Relaxed point defects in CdTe (P63mc)

Each is one defect in a periodic cell, named by the atoms that it adds and removes. Nearby atoms may have rearranged, and its site needn't be the most stable one. Unless it was free, the lattice is the bulk crystal's, which may come from another functional.

One interstitial Br atom (BrCd24Te24, charge -1), loosely relaxed in r2SCAN:
49
Lattice="9.2635 0 -7.5962 -4.6318 8.0225 -7.5962 4.6318 8.0225 7.5962" pbc="T T T"
Br 4.635 8.025 -13.919
Cd 4.671 5.484 -11.453
Cd 2.45 9.36 -11.451
Te 4.578 5.35 -8.578
Te 2.325 9.32 -8.576
Te 6.874 9.29 -8.566
Cd 9.243 2.533 -7.564
Cd 2.251 6.642 -7.603
Cd 6.911 6.622 -7.595
Cd 9.188 10.603 -7.639
Cd 0.026 10.666 -7.644
Cd 4.595 10.685 -7.598
Cd 6.985 14.732 -7.52
Te 4.751 2.72 -4.807
Te 2.409 6.686 -4.754
Te 0.013 10.673 -4.798
Te 9.271 10.79 -4.799
Te 7.008 6.773 -4.745
Te 4.618 10.7 -4.745
Te 9.325 2.932 -4.638
Te -2.074 6.604 -4.634
Te 6.756 14.623 -4.599
Cd 2.451 1.374 -3.878
Cd 4.739 5.379 -3.808
Cd -2.337 9.347 -3.842
Cd 2.325 9.356 -3.808
Cd 6.984 9.447 -3.802
Cd 0.188 5.306 -3.674
Cd 9.336 5.542 -3.677
Cd 4.505 13.318 -3.662
Te 2.401 1.355 -1.079
Te 11.445 9.386 -1.058
Te -0.064 13.227 -1.051
Te 4.619 5.334 -0.967
Te 2.266 9.288 -0.965
Te 6.869 9.339 -0.959
Te -0.013 5.261 -0.861
Te 9.261 5.371 -0.861
Te 4.527 13.333 -0.848
Cd 9.18 10.7 -0.052
Cd 2.284 6.624 0.018
Cd 6.912 6.66 0.014
Cd 4.55 10.645 0.016
Cd 2.179 14.716 0.039
Te 6.927 6.698 2.843
Te 2.37 6.783 2.839
Te 4.718 10.704 2.842
Cd 4.63 5.325 3.739
Cd 2.338 9.474 3.739

One interstitial Br atom (BrCd24Te24, charge +1), loosely relaxed in r2SCAN:
49
Lattice="9.2635 0 -7.5962 -4.6318 8.0225 -7.5962 4.6318 8.0225 7.5962" pbc="T T T"
Cd 4.705 5.352 -11.303
Cd 1.785 9.094 -11.206
Cd 7.115 9.034 -11.115
Te 4.619 5.297 -8.482
Te 2.29 9.297 -8.477
Te 6.951 9.258 -8.372
Cd 2.281 6.601 -7.555
Cd 4.621 10.677 -7.634
Cd 6.927 6.556 -7.467
Cd 9.261 10.68 -7.531
Br 7.812 3.006 -4.984
Te 10.512 3.072 -4.989
Te 4.407 2.696 -4.763
Te -2.23 6.571 -4.763
Te 4.591 10.707 -4.79
Te -0.122 10.81 -4.774
Te 7.019 14.663 -4.76
Te 2.414 6.749 -4.733
Te 7.082 6.683 -4.659
Te 9.218 10.736 -4.703
Cd 0.158 5.382 -3.779
Cd 4.727 5.363 -3.785
Cd 9.591 5.636 -3.75
Cd 2.28 9.413 -3.81
Cd 6.897 9.372 -3.812
Cd 4.712 13.346 -3.79
Cd 11.576 9.547 -3.718
Te 2.385 1.182 -1.046
Te 4.597 5.298 -0.959
Te 9.274 5.318 -0.975
Te 6.908 9.3 -0.973
Te 2.265 9.367 -0.99
Te -0.038 13.326 -0.956
Te 4.629 13.308 -0.96
Te 0.009 5.365 -0.94
Te 11.61 9.371 -0.9
Cd 0.156 2.65 -0.242
Cd 6.918 6.618 -0.059
Cd 4.589 2.63 -0.03
Cd 2.322 6.702 -0.023
Cd 11.565 6.678 -0.013
Cd 4.603 10.632 -0.022
Cd 9.218 10.615 -0.007
Cd 2.292 14.594 -0.014
Te 7.051 6.645 2.781
Te 2.548 6.961 2.796
Te 4.61 10.776 2.816
Cd 6.788 9.28 3.729
Cd 4.725 5.463 3.816

One interstitial Br atom (BrCd24Te24, atomic moments summing to 0.7 μB), loosely relaxed in r2SCAN:
49
Lattice="9.2635 0 -7.5962 -4.6318 8.0225 -7.5962 4.6318 8.0225 7.5962" pbc="T T T"
Cd 4.702 5.393 -11.318
Te 4.62 5.282 -8.489
Te 2.267 9.291 -8.516
Te 6.947 9.27 -8.488
Cd 4.615 10.651 -7.67
Cd 2.285 6.608 -7.569
Cd 9.257 10.642 -7.576
Cd 6.918 14.672 -7.611
Cd 6.929 6.595 -7.509
Cd -0.064 10.615 -7.548
Br 7.611 3.071 -5.069
Te 10.641 3.261 -5.136
Te 4.741 10.719 -4.818
Te 6.998 14.691 -4.756
Te 4.226 2.662 -4.714
Te -2.247 6.664 -4.749
Te 2.44 6.722 -4.74
Te 7.052 6.705 -4.681
Te 0.236 10.685 -4.717
Te 9.268 10.768 -4.737
Cd 4.728 5.311 -3.787
Cd 0.128 5.442 -3.781
Cd 9.51 5.532 -3.802
Cd 2.526 9.369 -3.769
Cd 7.002 9.377 -3.798
Cd 4.702 13.349 -3.789
Cd 0.074 13.375 -3.81
Cd 6.393 1.15 -3.673
Cd -2.062 9.242 -3.678
Cd 11.581 9.543 -3.711
Te 2.309 1.198 -0.978
Te 9.252 5.307 -0.991
Te -0.001 5.367 -0.954
Te 2.302 9.313 -0.95
Te 6.911 9.288 -0.962
Te -0.042 13.304 -0.962
Te 4.618 13.298 -0.952
Te 4.59 5.258 -0.943
Te 11.57 9.351 -0.897
Cd 0.052 2.664 -0.08
Cd 6.903 6.599 -0.036
Cd 4.606 10.62 0.006
Cd 2.277 14.593 0.004
Cd 2.32 6.649 0.052
Cd 9.206 10.609 0.064
Te 7.02 6.635 2.806
Te 4.574 10.82 2.836
Te 2.538 6.951 2.862
Cd 6.669 9.242 3.813
